Relaxed structures: Mo(110) on HfC(110) (rock salt structure)

The metal film is strained to fit the substrate, and the learned potential PET-MAD placed it. DFT then relaxed the substrate's upper half and the film's two nearest planes, with the rest of the film rigid.

The interface (20 C, 20 Hf and 36 Mo atoms), relaxed in r2SCAN+rVV10:
76
Lattice="6.5481 4.6302 0 -6.5481 4.6302 0 0 0 26.4131" pbc="T T F"
C -3.274 2.315 5.5
C 0 2.315 5.5
C 3.274 2.315 5.5
C 0 6.945 5.5
Hf 0 0.001 5.58
Hf -3.274 4.631 5.58
Hf 0 4.631 5.58
Hf 3.274 4.631 5.58
C -4.912 4.631 7.022
C -1.638 4.631 7.022
C 1.637 4.631 7.022
C 4.911 4.631 7.022
Hf -1.637 2.316 7.056
Hf 1.637 2.316 7.056
Hf -1.637 6.946 7.056
Hf 1.637 6.946 7.056
Hf 0 0 8.716
C -3.274 2.315 8.716
C 0 2.315 8.716
C 3.274 2.315 8.716
Hf -3.274 4.63 8.716
Hf 0 4.63 8.716
Hf 3.274 4.63 8.716
C 0 6.945 8.716
Hf -1.639 2.304 10.309
Hf 1.637 2.327 10.318
C -4.918 4.645 10.328
C -1.641 4.619 10.316
Hf -1.613 6.954 10.337
C 1.643 4.626 10.361
C 4.91 4.636 10.358
Hf 1.606 6.944 10.375
Hf -0.041 4.548 11.819
Hf -3.28 4.652 11.783
Hf 0.02 0.055 11.863
C 0.001 2.311 11.947
Hf 3.29 4.647 11.856
C 0.028 6.865 12.131
C -3.323 2.404 12.31
C -3.235 6.95 12.292
Mo -1.513 6.664 13.556
Mo 1.521 7.528 13.713
Mo -0.041 2.384 13.962
Mo -4.436 5.522 14.146
Mo -2.142 3.948 14.181
Mo 2.784 3.434 14.274
Mo 0.775 5.06 14.322
Mo 3.652 6.041 14.269
Mo 5.658 4.449 14.39
Mo 1.411 2.936 16.441
Mo -3.682 3.482 16.39
Mo -0.764 4.504 16.379
Mo -5.85 4.991 16.402
Mo 2.127 5.556 16.423
Mo -2.937 6.018 16.388
Mo -0.042 7.072 16.409
Mo -1.494 1.929 16.46
Mo 4.316 3.942 16.455
Mo -0.04 2.432 18.673
Mo 2.871 3.461 18.673
Mo -2.222 3.976 18.673
Mo 5.781 4.49 18.673
Mo 0.688 5.005 18.673
Mo -4.405 5.519 18.673
Mo 3.598 6.034 18.673
Mo -1.495 6.548 18.673
Mo 1.415 7.577 18.673
Mo -1.495 1.918 20.896
Mo 1.415 2.947 20.896
Mo -3.678 3.461 20.896
Mo 4.326 3.976 20.896
Mo -0.767 4.49 20.896
Mo -5.86 5.005 20.896
Mo 2.143 5.519 20.896
Mo -2.95 6.034 20.896
Mo -0.04 7.063 20.896

The substrate's slab alone (20 C and 20 Hf atoms), relaxed in r2SCAN+rVV10:
40
Lattice="6.5481 4.6302 0 -6.5481 4.6302 0 0 0 26.4131" pbc="T T F"
C -3.274 2.315 5.5
C 0 2.315 5.5
C 3.274 2.315 5.5
C 0 6.945 5.5
Hf 0 0.001 5.58
Hf -3.274 4.631 5.58
Hf 0 4.631 5.58
Hf 3.274 4.631 5.58
C -4.912 4.631 7.022
C -1.638 4.631 7.022
C 1.637 4.631 7.022
C 4.911 4.631 7.022
Hf -1.637 2.316 7.056
Hf 1.637 2.316 7.056
Hf -1.637 6.946 7.056
Hf 1.637 6.946 7.056
Hf 0 0 8.716
C -3.274 2.315 8.716
C 0 2.315 8.716
C 3.274 2.315 8.716
Hf -3.274 4.63 8.716
Hf 0 4.63 8.716
Hf 3.274 4.63 8.716
C 0 6.945 8.716
Hf -1.637 2.316 10.376
Hf 1.637 2.316 10.376
C -4.911 4.631 10.41
C -1.637 4.631 10.41
C 1.637 4.631 10.41
C 4.911 4.631 10.41
Hf -1.638 6.946 10.376
Hf 1.637 6.946 10.376
Hf 0 0.001 11.851
C -3.274 2.315 11.931
C 0 2.315 11.931
C 3.274 2.315 11.931
Hf -3.274 4.631 11.851
Hf 0 4.631 11.851
Hf 3.274 4.631 11.851
C 0 6.945 11.931

The strained film alone (36 Mo atoms), relaxed in r2SCAN+rVV10:
36
Lattice="6.5481 4.6302 0 -6.5481 4.6302 0 0 0 26.4131" pbc="T T F"
Mo -0.567 2.324 14.172
Mo 2.343 3.353 14.172
Mo -2.75 3.867 14.172
Mo 5.253 4.382 14.172
Mo 0.16 4.896 14.172
Mo -4.933 5.411 14.172
Mo 3.071 5.925 14.172
Mo -2.022 6.44 14.172
Mo 0.888 7.469 14.172
Mo 0.159 0.265 16.352
Mo -2.024 1.809 16.352
Mo 0.886 2.838 16.352
Mo -4.207 3.352 16.352
Mo 3.796 3.867 16.352
Mo -1.297 4.381 16.352
Mo 1.614 5.41 16.352
Mo -3.479 5.925 16.352
Mo -0.569 6.954 16.352
Mo -0.568 2.324 18.605
Mo 2.343 3.353 18.605
Mo -2.75 3.868 18.605
Mo 5.253 4.382 18.605
Mo 0.16 4.896 18.605
Mo -4.933 5.411 18.605
Mo 3.07 5.925 18.605
Mo -2.023 6.44 18.605
Mo 0.888 7.469 18.605
Mo 0.16 0.266 20.828
Mo -2.023 1.81 20.828
Mo 0.888 2.839 20.828
Mo -4.205 3.353 20.828
Mo 3.798 3.868 20.828
Mo -1.295 4.382 20.828
Mo 1.615 5.411 20.828
Mo -3.478 5.925 20.828
Mo -0.568 6.954 20.828
